Relaxed structures from a DFT study of these cases:
- a 2-atom Sb cluster on α-cristobalite SiO2(101) with 4.9 F per nm²
- a single Sb adatom on α-cristobalite SiO2(101) with 4.9 F per nm²
- a 3-atom Sb cluster on α-cristobalite SiO2(101) with 4.9 F per nm²
- a 4-atom Sb cluster on α-cristobalite SiO2(101) with 4.9 F per nm²
- a 5-atom Sb cluster on α-cristobalite SiO2(101) with 4.9 F per nm²
- a 6-atom Sb cluster on α-cristobalite SiO2(101) with 4.9 F per nm²

They can include metastable forms and reference structures, such as a clean host or a free molecule. Learned potentials proposed many of the starting structures, and made any amorphous part.

A slab (F8H8O56SbSi32, net moment 3 μB), relaxed in r2SCAN+rVV10 with the first 40 atoms held:
105
Lattice="12.8567 0 0 -2.0524 12.6918 0 0 0 26.7" pbc="T T F"
H 7.08 2.814 2
H 3.353 5.987 2
H -0.375 9.16 2
H 8.755 12.333 2
H 1.73 0.184 2.474
H 10.859 3.357 2.474
H 7.132 6.53 2.474
H 3.405 9.703 2.474
O 5.86 1.102 3.332
O 2.133 4.275 3.332
O 11.262 7.448 3.332
O 7.535 10.621 3.332
Si 6.589 2.542 3.355
Si 2.862 5.715 3.355
Si -0.866 8.888 3.355
Si 8.264 12.061 3.355
Si 2.254 0.294 3.843
O 9.267 0.518 3.774
Si 11.383 3.467 3.843
O 5.539 3.691 3.774
Si 7.656 6.64 3.843
O 1.812 6.864 3.774
Si 3.929 9.813 3.843
O 10.941 10.037 3.774
O 0 2.816 3.898
O 9.129 5.989 3.898
O 5.402 9.162 3.898
O 1.675 12.335 3.898
Si 5.232 0.017 4.345
O 2.383 1.84 4.29
Si 1.505 3.19 4.345
O 11.512 5.013 4.29
Si 10.634 6.363 4.345
O 7.785 8.186 4.29
Si 6.907 9.536 4.345
O 4.058 11.359 4.29
O 7.806 2.578 4.414
O 4.078 5.75 4.414
O 0.351 8.923 4.414
O 9.48 12.096 4.414
Si 9.104 1.719 4.846
Si 5.376 4.892 4.846
Si 1.649 8.065 4.846
Si 10.778 11.238 4.846
O 10.408 2.673 4.866
O 6.68 5.847 4.866
O 2.953 9.02 4.866
O -0.774 12.192 4.866
O 5.261 0.647 5.833
O 1.535 3.821 5.833
O 10.666 6.996 5.831
O 6.939 10.166 5.832
O 8.901 1.128 6.333
O 5.179 4.299 6.332
O 1.447 7.47 6.331
O 10.576 10.643 6.331
Si 4.712 0.376 7.325
O 0.245 2.112 7.324
Si 0.984 3.549 7.323
O 9.376 5.28 7.31
Si 10.112 6.718 7.32
O 5.641 8.46 7.32
Si 6.385 9.894 7.322
O 1.915 11.634 7.327
O 3.67 1.536 7.737
O -0.062 4.706 7.733
O 9.065 7.874 7.733
O 5.34 11.053 7.728
Si 9.515 1.279 7.822
Si 5.789 4.456 7.822
Si 2.059 7.625 7.82
Si -1.668 10.796 7.82
O 10.987 0.621 7.882
O 7.26 3.797 7.893
O 3.53 6.964 7.887
O -0.197 10.136 7.886
O 9.658 2.832 8.242
O 5.935 6.011 8.234
O 2.206 9.179 8.233
O -1.522 12.35 8.235
Si 12.494 0.993 8.308
Si 8.77 4.17 8.308
Si 5.037 7.342 8.308
Si 1.31 10.512 8.31
O 5.93 0.415 8.383
O 2.199 3.591 8.383
O 11.326 6.76 8.382
O 7.6 9.933 8.382
O 8.54 0.496 8.835
Si 3.503 2.743 8.797
O 4.801 3.69 8.835
Si -0.226 5.911 8.795
O 1.076 6.854 8.834
Si 8.903 9.081 8.795
O 10.206 10.022 8.833
Si 5.179 12.254 8.796
F 12.526 1.553 9.777
F 8.821 4.756 9.767
F 5.069 7.904 9.775
F 1.342 11.07 9.779
F 3.29 2.156 10.235
F -0.435 5.323 10.232
F 8.693 8.494 10.232
F 4.969 11.652 10.227
Sb 6.839 2.403 11.832

A slab (F8H8O56SbSi32, net moment 3 μB), relaxed in r2SCAN+rVV10 with the first 40 atoms held:
105
Lattice="12.8567 0 0 -2.0524 12.6918 0 0 0 26.7" pbc="T T F"
H 7.08 2.814 2
H 3.353 5.987 2
H -0.375 9.16 2
H 8.755 12.333 2
H 1.73 0.184 2.474
H 10.859 3.357 2.474
H 7.132 6.53 2.474
H 3.405 9.703 2.474
O 5.86 1.102 3.332
O 2.133 4.275 3.332
O 11.262 7.448 3.332
O 7.535 10.621 3.332
Si 6.589 2.542 3.355
Si 2.862 5.715 3.355
Si -0.866 8.888 3.355
Si 8.264 12.061 3.355
Si 2.254 0.294 3.843
O 9.267 0.518 3.774
Si 11.383 3.467 3.843
O 5.539 3.691 3.774
Si 7.656 6.64 3.843
O 1.812 6.864 3.774
Si 3.929 9.813 3.843
O 10.941 10.037 3.774
O 0 2.816 3.898
O 9.129 5.989 3.898
O 5.402 9.162 3.898
O 1.675 12.335 3.898
Si 5.232 0.017 4.345
O 2.383 1.84 4.29
Si 1.505 3.19 4.345
O 11.512 5.013 4.29
Si 10.634 6.363 4.345
O 7.785 8.186 4.29
Si 6.907 9.536 4.345
O 4.058 11.359 4.29
O 7.806 2.578 4.414
O 4.078 5.75 4.414
O 0.351 8.923 4.414
O 9.48 12.096 4.414
Si 9.104 1.719 4.846
Si 5.376 4.892 4.845
Si 1.649 8.065 4.845
Si 10.779 11.238 4.846
O 10.407 2.674 4.865
O 6.68 5.847 4.865
O 2.953 9.019 4.865
O -0.775 12.194 4.863
O 5.261 0.646 5.834
O 1.536 3.822 5.832
O 10.657 6.989 5.835
O 6.933 10.161 5.835
O 8.904 1.124 6.331
O 5.173 4.298 6.33
O 1.444 7.474 6.331
O 10.587 10.647 6.332
Si 4.687 0.385 7.318
O 0.19 2.137 7.3
Si 0.956 3.56 7.314
O 9.322 5.309 7.323
Si 10.084 6.734 7.321
O 5.597 8.48 7.324
Si 6.359 9.906 7.322
O 1.879 11.648 7.314
O 3.65 1.556 7.71
O -0.074 4.737 7.709
O 9.052 7.908 7.717
O 5.328 11.083 7.71
Si 9.494 1.295 7.827
Si 5.764 4.465 7.827
Si 2.038 7.64 7.826
Si -1.684 10.819 7.83
O 10.959 0.629 7.926
O 7.229 3.797 7.919
O 3.503 6.969 7.912
O -0.218 10.155 7.936
O 9.643 2.854 8.22
O 5.913 6.023 8.225
O 2.191 9.197 8.226
O -1.537 12.38 8.218
Si 12.473 1.017 8.307
Si 8.741 4.182 8.316
Si 5.014 7.353 8.315
Si 1.298 10.531 8.319
O 5.888 0.417 8.395
O 2.155 3.58 8.394
O 11.29 6.764 8.393
O 7.561 9.935 8.396
O 8.492 0.542 8.837
Si 3.474 2.745 8.789
O 4.762 3.707 8.833
Si -0.251 5.925 8.789
O 1.039 6.885 8.836
Si 8.88 9.1 8.794
O 10.168 10.061 8.831
Si 5.153 12.271 8.791
F 12.544 1.596 9.767
F 8.797 4.735 9.785
F 5.063 7.908 9.785
F 1.376 11.098 9.783
F 3.278 2.135 10.218
F -0.446 5.315 10.218
F 8.686 8.495 10.225
F 4.957 11.661 10.22
Sb -1.656 11.415 12.171

A slab (F8H8O56SbSi32, net moment 3 μB), relaxed in PBEsol with the first 40 atoms held:
105
Lattice="12.8567 0 0 -2.0524 12.6918 0 0 0 26.7" pbc="T T F"
H 7.08 2.814 2
H 3.353 5.987 2
H -0.375 9.16 2
H 8.755 12.333 2
H 1.73 0.184 2.474
H 10.859 3.357 2.474
H 7.132 6.53 2.474
H 3.405 9.703 2.474
O 5.86 1.102 3.332
O 2.133 4.275 3.332
O 11.262 7.448 3.332
O 7.535 10.621 3.332
Si 6.589 2.542 3.355
Si 2.862 5.715 3.355
Si -0.866 8.888 3.355
Si 8.264 12.061 3.355
Si 2.254 0.294 3.843
O 9.267 0.518 3.774
Si 11.383 3.467 3.843
O 5.539 3.691 3.774
Si 7.656 6.64 3.843
O 1.812 6.864 3.774
Si 3.929 9.813 3.843
O 10.941 10.037 3.774
O 0 2.816 3.898
O 9.129 5.989 3.898
O 5.402 9.162 3.898
O 1.675 12.335 3.898
Si 5.232 0.017 4.345
O 2.383 1.84 4.29
Si 1.505 3.19 4.345
O 11.512 5.013 4.29
Si 10.634 6.363 4.345
O 7.785 8.186 4.29
Si 6.907 9.536 4.345
O 4.058 11.359 4.29
O 7.806 2.578 4.414
O 4.078 5.75 4.414
O 0.351 8.923 4.414
O 9.48 12.096 4.414
Si 9.107 1.718 4.859
O 10.414 2.675 4.883
Si 5.38 4.891 4.858
O 6.686 5.849 4.882
Si 1.652 8.064 4.858
O 2.959 9.021 4.882
Si 10.781 11.237 4.858
O -0.768 12.194 4.882
O 5.26 0.64 5.846
O 1.535 3.814 5.845
O 10.664 6.989 5.844
O 6.937 10.16 5.845
O 8.903 1.133 6.356
O 5.179 4.304 6.355
O 1.449 7.475 6.354
O 10.578 10.648 6.354
Si 0.989 3.556 7.349
Si 10.117 6.726 7.346
Si 6.389 9.903 7.347
Si 4.717 0.384 7.35
O 0.243 2.119 7.374
O 9.372 5.287 7.361
O 5.637 8.469 7.37
O 1.912 11.641 7.377
O -0.06 4.723 7.75
O 5.342 11.072 7.747
O 3.672 1.553 7.753
O 9.067 7.891 7.751
O 10.991 0.61 7.917
Si 9.521 1.286 7.852
O 7.263 3.786 7.927
Si 5.795 4.465 7.852
O 3.533 6.954 7.921
Si 2.065 7.633 7.851
O -0.193 10.125 7.92
Si -1.662 10.804 7.851
O 9.679 2.84 8.284
O 5.955 6.02 8.276
O 2.227 9.188 8.276
O -1.501 12.358 8.278
O 5.936 0.442 8.415
Si 12.495 0.996 8.364
O 2.207 3.617 8.415
Si 8.77 4.172 8.365
O 11.333 6.786 8.414
Si 5.037 7.346 8.364
O 7.607 9.959 8.414
Si 1.311 10.515 8.366
Si 3.508 2.753 8.831
Si -0.222 5.921 8.83
Si 8.907 9.091 8.829
Si 5.183 12.267 8.832
O 8.548 0.512 8.884
O 4.811 3.704 8.884
O 1.084 6.869 8.883
O 10.214 10.037 8.881
F 12.518 1.54 9.846
F 8.809 4.739 9.839
F 5.06 7.892 9.845
F 1.333 11.056 9.849
F 3.288 2.161 10.274
F -0.438 5.328 10.272
F 8.69 8.499 10.272
F 4.965 11.658 10.269
Sb 6.847 2.357 12.076

A slab (F8H8O56SbSi32, net moment 3 μB), relaxed in rev-vdW-DF2 with the first 40 atoms held:
105
Lattice="12.8567 0 0 -2.0524 12.6918 0 0 0 26.7" pbc="T T F"
H 7.08 2.814 2
H 3.353 5.987 2
H -0.375 9.16 2
H 8.755 12.333 2
H 1.73 0.184 2.474
H 10.859 3.357 2.474
H 7.132 6.53 2.474
H 3.405 9.703 2.474
O 5.86 1.102 3.332
O 2.133 4.275 3.332
O 11.262 7.448 3.332
O 7.535 10.621 3.332
Si 6.589 2.542 3.355
Si 2.862 5.715 3.355
Si -0.866 8.888 3.355
Si 8.264 12.061 3.355
Si 2.254 0.294 3.843
O 9.267 0.518 3.774
Si 11.383 3.467 3.843
O 5.539 3.691 3.774
Si 7.656 6.64 3.843
O 1.812 6.864 3.774
Si 3.929 9.813 3.843
O 10.941 10.037 3.774
O 0 2.816 3.898
O 9.129 5.989 3.898
O 5.402 9.162 3.898
O 1.675 12.335 3.898
Si 5.232 0.017 4.345
O 2.383 1.84 4.29
Si 1.505 3.19 4.345
O 11.512 5.013 4.29
Si 10.634 6.363 4.345
O 7.785 8.186 4.29
Si 6.907 9.536 4.345
O 4.058 11.359 4.29
O 7.806 2.578 4.414
O 4.078 5.75 4.414
O 0.351 8.923 4.414
O 9.48 12.096 4.414
Si 9.105 1.715 4.865
O 10.416 2.674 4.893
Si 5.378 4.888 4.865
O 6.688 5.848 4.892
Si 1.65 8.061 4.865
O 2.961 9.021 4.893
Si 10.779 11.234 4.865
O -0.766 12.193 4.893
O 5.261 0.654 5.845
O 1.535 3.828 5.844
O 10.666 7.003 5.843
O 6.939 10.173 5.844
O 8.892 1.116 6.359
O 5.17 4.286 6.358
O 1.438 7.458 6.357
O 10.567 10.63 6.357
Si 4.698 0.383 7.343
O 0.235 2.105 7.341
Si 0.97 3.555 7.341
O 9.365 5.273 7.328
Si 10.098 6.725 7.338
O 5.631 8.453 7.338
Si 6.371 9.901 7.339
O 1.905 11.628 7.344
O 3.638 1.544 7.747
O -0.094 4.714 7.743
O 9.033 7.882 7.744
O 5.308 11.06 7.738
O 10.989 0.581 7.916
Si 9.517 1.264 7.857
O 7.262 3.757 7.926
Si 5.791 4.442 7.857
O 3.532 6.924 7.92
Si 2.061 7.61 7.855
O -0.195 10.096 7.919
Si -1.666 10.781 7.855
Si 12.499 0.982 8.347
O 9.687 2.824 8.28
Si 8.775 4.159 8.347
O 5.964 6.003 8.272
Si 5.042 7.331 8.347
O 2.235 9.172 8.271
Si 1.315 10.501 8.348
O -1.493 12.342 8.273
O 5.911 0.439 8.422
O 2.18 3.615 8.422
O 11.307 6.784 8.421
O 7.581 9.956 8.421
Si 3.482 2.743 8.835
Si -0.247 5.911 8.833
Si 8.882 9.081 8.832
Si 5.158 12.254 8.834
O 8.534 0.493 8.886
O 4.795 3.686 8.887
O 1.07 6.851 8.886
O 10.2 10.019 8.885
F 12.527 1.551 9.826
F 8.823 4.754 9.816
F 5.07 7.902 9.825
F 1.343 11.067 9.829
F 3.259 2.138 10.278
F -0.466 5.305 10.275
F 8.662 8.476 10.275
F 4.938 11.634 10.271
Sb 6.824 2.392 11.879

A slab (F8H8O56Sb2Si32), relaxed in r2SCAN+rVV10 with the first 40 atoms held:
106
Lattice="12.8567 0 0 -2.0524 12.6918 0 0 0 26.7" pbc="T T F"
H 7.08 2.814 2
H 3.353 5.987 2
H -0.375 9.16 2
H 8.755 12.333 2
H 1.73 0.184 2.474
H 10.859 3.357 2.474
H 7.132 6.53 2.474
H 3.405 9.703 2.474
O 5.86 1.102 3.332
O 2.133 4.275 3.332
O 11.262 7.448 3.332
O 7.535 10.621 3.332
Si 6.589 2.542 3.355
Si 2.862 5.715 3.355
Si -0.866 8.888 3.355
Si 8.264 12.061 3.355
Si 2.254 0.294 3.843
O 9.267 0.518 3.774
Si 11.383 3.467 3.843
O 5.539 3.691 3.774
Si 7.656 6.64 3.843
O 1.812 6.864 3.774
Si 3.929 9.813 3.843
O 10.941 10.037 3.774
O 0 2.816 3.898
O 9.129 5.989 3.898
O 5.402 9.162 3.898
O 1.675 12.335 3.898
Si 5.232 0.017 4.345
O 2.383 1.84 4.29
Si 1.505 3.19 4.345
O 11.512 5.013 4.29
Si 10.634 6.363 4.345
O 7.785 8.186 4.29
Si 6.907 9.536 4.345
O 4.058 11.359 4.29
O 7.806 2.578 4.414
O 4.078 5.75 4.414
O 0.351 8.923 4.414
O 9.48 12.096 4.414
Si 9.103 1.718 4.846
Si 5.376 4.891 4.846
Si 1.65 8.065 4.845
Si 10.779 11.237 4.847
O 10.408 2.674 4.868
O 6.68 5.847 4.867
O 2.954 9.02 4.867
O -0.774 12.193 4.867
O 5.265 0.655 5.83
O 1.536 3.819 5.833
O 10.667 6.991 5.835
O 6.937 10.167 5.833
O 8.901 1.123 6.332
O 5.174 4.299 6.332
O 1.445 7.478 6.333
O 10.582 10.643 6.333
Si 4.712 0.367 7.318
O 0.241 2.105 7.32
Si 0.982 3.541 7.323
O 9.377 5.284 7.329
Si 10.119 6.718 7.327
O 5.656 8.454 7.329
Si 6.39 9.893 7.326
O 1.929 11.617 7.29
O 3.66 1.516 7.735
O -0.067 4.697 7.727
O 9.076 7.878 7.737
O 5.341 11.045 7.738
Si 9.515 1.278 7.821
Si 5.789 4.447 7.821
Si 2.064 7.624 7.82
Si -1.661 10.801 7.823
O 10.984 0.613 7.887
O 7.261 3.788 7.883
O 3.536 6.968 7.879
O -0.19 10.143 7.898
O 9.663 2.832 8.235
O 5.932 6 8.242
O -1.52 12.354 8.241
Si 12.489 0.993 8.312
Si 8.766 4.164 8.313
Si 5.042 7.337 8.313
O 2.203 9.175 8.251
Si 1.321 10.52 8.305
O 5.924 0.409 8.382
O 2.201 3.581 8.38
O 11.336 6.762 8.387
O 7.609 9.943 8.382
O 8.532 0.504 8.835
Si 3.502 2.727 8.794
O 4.807 3.667 8.83
Si -0.221 5.901 8.794
O 1.093 6.827 8.827
Si 8.908 9.086 8.795
O 10.213 10.025 8.837
Si 5.177 12.254 8.797
F 1.386 11.136 9.75
F 12.523 1.557 9.779
F 8.798 4.725 9.781
F 5.065 7.898 9.782
F 3.289 2.143 10.232
F -0.428 5.301 10.227
F 8.695 8.498 10.233
F 4.966 11.666 10.234
Sb 1.26 8.186 12.224
Sb -1.037 9.116 12.19

A slab (F8H8O56Sb2Si32), relaxed in r2SCAN+rVV10 with the first 40 atoms held:
106
Lattice="12.8567 0 0 -2.0524 12.6918 0 0 0 26.7" pbc="T T F"
H 7.08 2.814 2
H 3.353 5.987 2
H -0.375 9.16 2
H 8.755 12.333 2
H 1.73 0.184 2.474
H 10.859 3.357 2.474
H 7.132 6.53 2.474
H 3.405 9.703 2.474
O 5.86 1.102 3.332
O 2.133 4.275 3.332
O 11.262 7.448 3.332
O 7.535 10.621 3.332
Si 6.589 2.542 3.355
Si 2.862 5.715 3.355
Si -0.866 8.888 3.355
Si 8.264 12.061 3.355
Si 2.254 0.294 3.843
O 9.267 0.518 3.774
Si 11.383 3.467 3.843
O 5.539 3.691 3.774
Si 7.656 6.64 3.843
O 1.812 6.864 3.774
Si 3.929 9.813 3.843
O 10.941 10.037 3.774
O 0 2.816 3.898
O 9.129 5.989 3.898
O 5.402 9.162 3.898
O 1.675 12.335 3.898
Si 5.232 0.017 4.345
O 2.383 1.84 4.29
Si 1.505 3.19 4.345
O 11.512 5.013 4.29
Si 10.634 6.363 4.345
O 7.785 8.186 4.29
Si 6.907 9.536 4.345
O 4.058 11.359 4.29
O 7.806 2.578 4.414
O 4.078 5.75 4.414
O 0.351 8.923 4.414
O 9.48 12.096 4.414
Si 9.103 1.718 4.846
Si 5.376 4.891 4.846
Si 1.65 8.065 4.845
Si 10.779 11.237 4.847
O 10.407 2.674 4.867
O 6.68 5.847 4.867
O 2.954 9.02 4.867
O -0.774 12.193 4.867
O 5.266 0.655 5.83
O 1.537 3.818 5.833
O 10.668 6.991 5.835
O 6.936 10.166 5.833
O 8.902 1.124 6.332
O 5.174 4.298 6.332
O 1.445 7.478 6.332
O 10.584 10.645 6.335
Si 4.711 0.368 7.317
O 0.24 2.107 7.321
Si 0.981 3.543 7.323
O 9.374 5.287 7.331
Si 10.119 6.721 7.327
O 5.657 8.456 7.333
Si 6.39 9.895 7.326
O 1.927 11.619 7.29
O 3.659 1.519 7.734
O -0.067 4.699 7.726
O 9.076 7.882 7.736
O 5.341 11.049 7.736
Si 9.514 1.28 7.822
Si 5.788 4.448 7.821
Si 2.064 7.625 7.819
Si -1.663 10.803 7.825
O 10.983 0.615 7.889
O 7.26 3.79 7.886
O 3.536 6.969 7.88
O -0.191 10.146 7.898
O 9.663 2.835 8.233
O 5.933 6.001 8.241
O -1.52 12.357 8.239
Si 12.489 0.995 8.314
Si 8.766 4.166 8.314
Si 5.042 7.336 8.313
O 2.202 9.177 8.251
Si 1.32 10.521 8.304
O 5.922 0.41 8.383
O 2.199 3.582 8.381
O 11.336 6.764 8.387
O 7.61 9.946 8.381
O 8.529 0.51 8.835
Si 3.501 2.728 8.794
O 4.806 3.668 8.831
Si -0.221 5.903 8.794
O 1.094 6.828 8.826
Si 8.908 9.089 8.795
O 10.214 10.027 8.841
Si 5.176 12.256 8.797
F 1.386 11.137 9.749
F 12.524 1.559 9.78
F 8.798 4.725 9.783
F 5.066 7.895 9.783
F 3.29 2.143 10.232
F -0.432 5.301 10.225
F 8.688 8.498 10.231
F 4.964 11.667 10.234
Sb 1.356 8.326 12.205
Sb -1.055 8.904 12.193

A slab (F8H8O56Sb2Si32), relaxed in r2SCAN+rVV10 with the first 40 atoms held:
106
Lattice="12.8567 0 0 -2.0524 12.6918 0 0 0 26.7" pbc="T T F"
H 7.08 2.814 2
H 3.353 5.987 2
H -0.375 9.16 2
H 8.755 12.333 2
H 1.73 0.184 2.474
H 10.859 3.357 2.474
H 7.132 6.53 2.474
H 3.405 9.703 2.474
O 5.86 1.102 3.332
O 2.133 4.275 3.332
O 11.262 7.448 3.332
O 7.535 10.621 3.332
Si 6.589 2.542 3.355
Si 2.862 5.715 3.355
Si -0.866 8.888 3.355
Si 8.264 12.061 3.355
Si 2.254 0.294 3.843
O 9.267 0.518 3.774
Si 11.383 3.467 3.843
O 5.539 3.691 3.774
Si 7.656 6.64 3.843
O 1.812 6.864 3.774
Si 3.929 9.813 3.843
O 10.941 10.037 3.774
O 0 2.816 3.898
O 9.129 5.989 3.898
O 5.402 9.162 3.898
O 1.675 12.335 3.898
Si 5.232 0.017 4.345
O 2.383 1.84 4.29
Si 1.505 3.19 4.345
O 11.512 5.013 4.29
Si 10.634 6.363 4.345
O 7.785 8.186 4.29
Si 6.907 9.536 4.345
O 4.058 11.359 4.29
O 7.806 2.578 4.414
O 4.078 5.75 4.414
O 0.351 8.923 4.414
O 9.48 12.096 4.414
Si 9.103 1.718 4.846
Si 5.376 4.892 4.846
Si 1.649 8.065 4.845
Si 10.779 11.238 4.847
O 10.408 2.673 4.866
O 6.68 5.847 4.866
O 2.954 9.019 4.866
O -0.774 12.193 4.866
O 5.265 0.653 5.83
O 1.535 3.819 5.833
O 10.665 6.991 5.834
O 6.937 10.165 5.833
O 8.9 1.123 6.331
O 5.173 4.297 6.331
O 1.445 7.477 6.332
O 10.582 10.644 6.334
Si 4.707 0.364 7.316
O 0.236 2.107 7.316
Si 0.978 3.542 7.321
O 9.371 5.283 7.326
Si 10.115 6.717 7.326
O 5.655 8.45 7.327
Si 6.387 9.889 7.324
O 1.925 11.613 7.288
O 3.656 1.514 7.734
O -0.07 4.697 7.729
O 9.07 7.876 7.735
O 5.338 11.042 7.736
Si 9.51 1.275 7.821
Si 5.784 4.444 7.821
Si 2.06 7.622 7.821
Si -1.664 10.799 7.825
O 10.98 0.614 7.888
O 7.256 3.787 7.885
O 3.533 6.967 7.878
O -0.193 10.144 7.898
O 9.656 2.829 8.237
O 5.927 5.997 8.244
O -1.525 12.353 8.241
Si 12.487 0.993 8.308
Si 8.763 4.163 8.31
Si 5.039 7.334 8.311
O 2.2 9.173 8.252
Si 1.319 10.517 8.305
O 5.918 0.404 8.381
O 2.194 3.578 8.381
O 11.331 6.757 8.386
O 7.605 9.936 8.382
O 8.525 0.503 8.833
Si 3.497 2.724 8.793
O 4.801 3.663 8.829
Si -0.226 5.9 8.797
O 1.088 6.825 8.826
Si 8.906 9.082 8.795
O 10.207 10.025 8.835
Si 5.172 12.25 8.796
F 1.384 11.135 9.749
F 12.519 1.561 9.774
F 8.793 4.724 9.778
F 5.065 7.898 9.779
F 3.287 2.14 10.231
F -0.432 5.296 10.228
F 8.69 8.494 10.232
F 4.964 11.664 10.234
Sb -1.026 9.122 12.136
Sb 1.272 8.193 12.171

A slab (F8H8O56Sb2Si32), relaxed in r2SCAN+rVV10 with the first 40 atoms held:
106
Lattice="12.8567 0 0 -2.0524 12.6918 0 0 0 26.7" pbc="T T F"
H 7.08 2.814 2
H 3.353 5.987 2
H -0.375 9.16 2
H 8.755 12.333 2
H 1.73 0.184 2.474
H 10.859 3.357 2.474
H 7.132 6.53 2.474
H 3.405 9.703 2.474
O 5.86 1.102 3.332
O 2.133 4.275 3.332
O 11.262 7.448 3.332
O 7.535 10.621 3.332
Si 6.589 2.542 3.355
Si 2.862 5.715 3.355
Si -0.866 8.888 3.355
Si 8.264 12.061 3.355
Si 2.254 0.294 3.843
O 9.267 0.518 3.774
Si 11.383 3.467 3.843
O 5.539 3.691 3.774
Si 7.656 6.64 3.843
O 1.812 6.864 3.774
Si 3.929 9.813 3.843
O 10.941 10.037 3.774
O 0 2.816 3.898
O 9.129 5.989 3.898
O 5.402 9.162 3.898
O 1.675 12.335 3.898
Si 5.232 0.017 4.345
O 2.383 1.84 4.29
Si 1.505 3.19 4.345
O 11.512 5.013 4.29
Si 10.634 6.363 4.345
O 7.785 8.186 4.29
Si 6.907 9.536 4.345
O 4.058 11.359 4.29
O 7.806 2.578 4.414
O 4.078 5.75 4.414
O 0.351 8.923 4.414
O 9.48 12.096 4.414
Si 9.103 1.718 4.846
Si 5.376 4.892 4.846
Si 1.649 8.065 4.845
Si 10.778 11.237 4.847
O 10.408 2.673 4.866
O 6.68 5.847 4.866
O 2.954 9.019 4.866
O -0.774 12.193 4.866
O 5.265 0.654 5.83
O 1.535 3.819 5.833
O 10.665 6.991 5.834
O 6.936 10.166 5.833
O 8.9 1.124 6.331
O 5.174 4.298 6.331
O 1.446 7.477 6.332
O 10.582 10.644 6.334
Si 4.706 0.365 7.315
O 0.234 2.108 7.317
Si 0.977 3.543 7.321
O 9.37 5.286 7.327
Si 10.115 6.719 7.326
O 5.655 8.452 7.329
Si 6.387 9.892 7.324
O 1.924 11.615 7.288
O 3.655 1.516 7.732
O -0.071 4.699 7.727
O 9.072 7.879 7.733
O 5.338 11.046 7.735
Si 9.509 1.277 7.821
Si 5.784 4.445 7.821
Si 2.06 7.622 7.821
Si -1.665 10.8 7.825
O 10.979 0.615 7.89
O 7.256 3.789 7.886
O 3.534 6.968 7.878
O -0.193 10.145 7.898
O 9.657 2.831 8.235
O 5.927 5.998 8.243
O -1.526 12.354 8.24
Si 12.486 0.994 8.309
Si 8.763 4.164 8.31
Si 5.039 7.336 8.312
O 2.2 9.174 8.251
Si 1.318 10.518 8.304
O 5.916 0.405 8.382
O 2.193 3.578 8.381
O 11.331 6.759 8.387
O 7.605 9.941 8.38
O 8.523 0.507 8.834
Si 3.496 2.725 8.792
O 4.8 3.666 8.829
Si -0.225 5.901 8.797
O 1.089 6.826 8.826
Si 8.905 9.085 8.794
O 10.208 10.026 8.838
Si 5.171 12.252 8.796
F 1.385 11.136 9.748
F 12.52 1.562 9.774
F 8.794 4.724 9.779
F 5.065 7.897 9.78
F 3.287 2.141 10.23
F -0.434 5.296 10.227
F 8.685 8.495 10.229
F 4.964 11.664 10.233
Sb -1.046 8.909 12.143
Sb 1.363 8.328 12.15

A slab (F8H8O56Sb2Si32), relaxed in r2SCAN+rVV10 with the first 40 atoms held:
106
Lattice="12.8567 0 0 -2.0524 12.6918 0 0 0 26.7" pbc="T T F"
H 7.08 2.814 2
H 3.353 5.987 2
H -0.375 9.16 2
H 8.755 12.333 2
H 1.73 0.184 2.474
H 10.859 3.357 2.474
H 7.132 6.53 2.474
H 3.405 9.703 2.474
O 5.86 1.102 3.332
O 2.133 4.275 3.332
O 11.262 7.448 3.332
O 7.535 10.621 3.332
Si 6.589 2.542 3.355
Si 2.862 5.715 3.355
Si -0.866 8.888 3.355
Si 8.264 12.061 3.355
Si 2.254 0.294 3.843
O 9.267 0.518 3.774
Si 11.383 3.467 3.843
O 5.539 3.691 3.774
Si 7.656 6.64 3.843
O 1.812 6.864 3.774
Si 3.929 9.813 3.843
O 10.941 10.037 3.774
O 0 2.816 3.898
O 9.129 5.989 3.898
O 5.402 9.162 3.898
O 1.675 12.335 3.898
Si 5.232 0.017 4.345
O 2.383 1.84 4.29
Si 1.505 3.19 4.345
O 11.512 5.013 4.29
Si 10.634 6.363 4.345
O 7.785 8.186 4.29
Si 6.907 9.536 4.345
O 4.058 11.359 4.29
O 7.806 2.578 4.414
O 4.078 5.75 4.414
O 0.351 8.923 4.414
O 9.48 12.096 4.414
Si 9.104 1.718 4.846
Si 5.376 4.891 4.846
Si 1.649 8.065 4.846
Si 10.778 11.238 4.846
O 10.408 2.673 4.866
O 6.68 5.847 4.866
O 2.953 9.019 4.866
O -0.774 12.193 4.866
O 5.263 0.649 5.832
O 1.536 3.821 5.833
O 10.664 6.994 5.833
O 6.938 10.167 5.833
O 8.902 1.124 6.331
O 5.175 4.297 6.331
O 1.447 7.473 6.332
O 10.58 10.645 6.332
Si 4.711 0.373 7.322
O 0.241 2.113 7.321
Si 0.983 3.548 7.323
O 9.371 5.288 7.325
Si 10.114 6.722 7.324
O 5.648 8.458 7.322
Si 6.386 9.895 7.324
O 1.922 11.626 7.316
O 3.665 1.529 7.734
O -0.064 4.703 7.732
O 9.072 7.882 7.735
O 5.341 11.052 7.733
Si 9.515 1.279 7.82
Si 5.788 4.45 7.82
Si 2.062 7.622 7.821
Si -1.665 10.802 7.821
O 10.986 0.618 7.886
O 7.259 3.79 7.886
O 3.535 6.966 7.88
O -0.194 10.142 7.89
O 9.662 2.833 8.232
O 5.935 6.004 8.234
O 2.203 9.176 8.242
O -1.519 12.356 8.235
Si 12.492 0.995 8.309
Si 8.766 4.166 8.309
Si 5.041 7.338 8.307
Si 1.315 10.513 8.309
O 5.926 0.416 8.383
O 2.2 3.588 8.382
O 11.333 6.762 8.381
O 7.601 9.936 8.384
O 8.532 0.508 8.835
Si 3.502 2.736 8.795
O 4.806 3.678 8.834
Si -0.223 5.909 8.797
O 1.088 6.838 8.832
Si 8.905 9.087 8.797
O 10.204 10.034 8.834
Si 5.178 12.257 8.796
F 12.524 1.558 9.776
F 8.799 4.725 9.778
F 5.072 7.899 9.775
F 1.361 11.092 9.771
F 3.292 2.15 10.232
F -0.435 5.314 10.231
F 8.697 8.498 10.234
F 4.968 11.669 10.232
Sb -0.643 8.767 11.718
Sb -1.161 9.496 14.024
